Relaxed structures from a DFT study of interstitial Zr in ZrO2 (P21/c)

They can include metastable forms, forms that only their symmetry keeps from distorting, and reference structures, such as a clean host or a free molecule. Many lattices were held, and may come from another functional. Learned potentials proposed many of the starting structures, and made any amorphous part.

A supercell with the defect (96 O and 49 Zr atoms, charge +3, net moment 1 μB), relaxed in HSE06:
145
Lattice="-4.2917 -10.4497 -5.2508 4.2917 -10.4497 5.2508 -11.1685 5.2249 5.2802" pbc="T T T"
Zr -3.338 -10.188 -3.715
O -4.948 -9.104 -2.721
O -4.453 -11.774 -2.547
O -4.495 -6.559 -2.49
O -7.745 -9.516 -1.851
O -2.639 -14.779 -1.82
O -2.607 -9.549 -1.831
O -2.594 -4.313 -1.824
Zr -6.009 -10.612 -1.518
Zr -6.073 -5.45 -1.525
Zr -3.804 -13.276 -1.104
Zr -3.799 -8.054 -1.1
Zr -8.989 -8.036 -1.075
O -7.29 -12.235 -0.937
O -2.099 -17.393 -0.79
O -2.102 -12.169 -0.792
O -12.36 -6.976 -0.779
O -7.287 -6.925 -0.772
O -2.106 -6.926 -0.791
O -0.179 -3.934 -0.159
O -0.232 -19.621 -0.082
O -5.391 -14.406 -0.12
O -0.241 -14.4 -0.1
O -10.536 -9.199 -0.085
O -5.387 -9.186 -0.112
O -0.234 -9.183 -0.13
O -5.316 -4.026 -0.11
O -10.52 -3.95 -0.111
O -4.97 -11.712 0.095
O -4.95 -6.571 0.121
O -10.077 -6.498 0.158
O -4.736 -1.46 0.458
O -3.067 -13.941 0.796
O -8.222 -8.745 0.8
O -3.047 -8.736 0.781
O -2.951 -3.58 0.821
O -13.345 -3.466 0.841
O -8.199 -3.547 0.77
Zr -1.046 -2.396 0.963
Zr -1.314 -18.051 1.112
Zr -6.463 -12.861 1.115
Zr -1.355 -12.851 1.118
Zr -11.649 -7.618 1.144
Zr -6.544 -7.644 1.107
Zr -1.324 -7.63 1.083
Zr -11.623 -2.384 1.118
Zr -6.596 -2.405 1.119
Zr -4.241 -15.46 1.529
Zr 0.912 -15.453 1.539
Zr -4.266 -10.21 1.509
Zr 0.893 -10.249 1.542
Zr -4.283 -5.198 1.509
Zr 0.914 -5.012 1.535
Zr -4.286 0.401 1.526
Zr -9.415 -10.22 1.592
Zr -9.42 -5.018 1.553
O -2.532 -16.56 1.831
O -7.685 -11.357 1.798
O -2.545 -11.326 1.819
O -2.467 -0.892 1.816
O -2.551 -6.163 1.854
O -12.812 -6.101 1.851
O -7.689 -6.12 1.867
O -7.68 -0.912 1.886
Zr -3.688 -2.425 2.343
O -5.815 -14.314 2.513
O -0.645 -14.321 2.517
O -5.822 -9.096 2.512
O -0.666 -9.097 2.503
O -10.951 -3.881 2.526
O -5.661 -3.751 2.52
O -0.659 -3.85 2.48
O -5.824 1.398 2.52
O -10.979 -9.1 2.555
O -5.345 -11.793 2.734
O -0.211 -6.552 2.746
O -5.36 -16.984 2.763
O -10.542 -11.786 2.832
O -0.227 -11.782 2.837
O -10.499 -6.564 2.794
O -5.368 -6.544 2.761
O -10.491 -1.347 2.76
O -5.326 -1.249 2.906
O -3.469 -14.754 3.407
O -8.632 -9.553 3.439
O 1.661 -9.553 3.435
O -3.493 -9.528 3.391
O -8.604 -4.298 3.428
O -3.449 -4.261 3.39
O -8.618 0.888 3.417
O -8.667 -14.825 3.501
Zr -6.921 -10.677 3.728
Zr -1.825 -10.62 3.671
Zr -1.769 -5.448 3.733
Zr -12.064 -0.232 3.731
Zr -6.918 -15.886 3.765
Zr -12.083 -10.654 3.799
Zr -6.978 -5.495 3.771
Zr -12.074 -5.449 3.767
Zr -6.962 -0.217 3.799
Zr -4.677 -13.287 4.139
Zr 0.482 -8.036 4.139
Zr -9.755 2.39 4.128
Zr -9.829 -13.274 4.202
Zr 0.487 -13.305 4.15
Zr -9.856 -8.067 4.191
Zr -4.7 -8.055 4.18
Zr -9.836 -2.833 4.174
O -8.097 -12.171 4.466
O -2.889 -12.161 4.485
O 2.24 -12.182 4.484
O -8.137 -6.945 4.493
O -2.998 -6.903 4.482
O -8.12 -1.728 4.528
Zr -4.914 -2.85 4.564
O -6.249 -9.2 5.138
O -1.086 -9.233 5.128
O -6.383 -4.07 5.277
O -10.824 3.997 5.347
O -10.941 -11.709 5.43
O -5.751 -11.727 5.371
O -10.953 -6.506 5.437
O -5.79 -6.543 5.4
O -0.649 -6.51 5.376
O -10.944 -1.255 5.393
O -5.873 -1.287 5.524
O -3.899 -8.76 6.033
O 1.243 -8.695 6.039
O -9.07 -8.74 6.068
O -9.127 -3.499 6.104
O -9.075 1.728 6.072
O -3.923 -3.552 6.172
Zr -7.371 -7.639 6.387
Zr -2.239 -7.574 6.365
Zr -7.461 -2.403 6.49
Zr -5.113 -10.238 6.771
Zr -5.162 -5.083 6.89
O -8.531 -11.337 7.11
O -8.555 -6.12 7.124
O -3.428 -6.143 7.136
O -8.578 -0.882 7.151
O -6.646 -9.115 7.758
O -6.696 -3.88 7.846
O -6.231 -6.579 8.019
Zr -7.799 -5.417 9.007
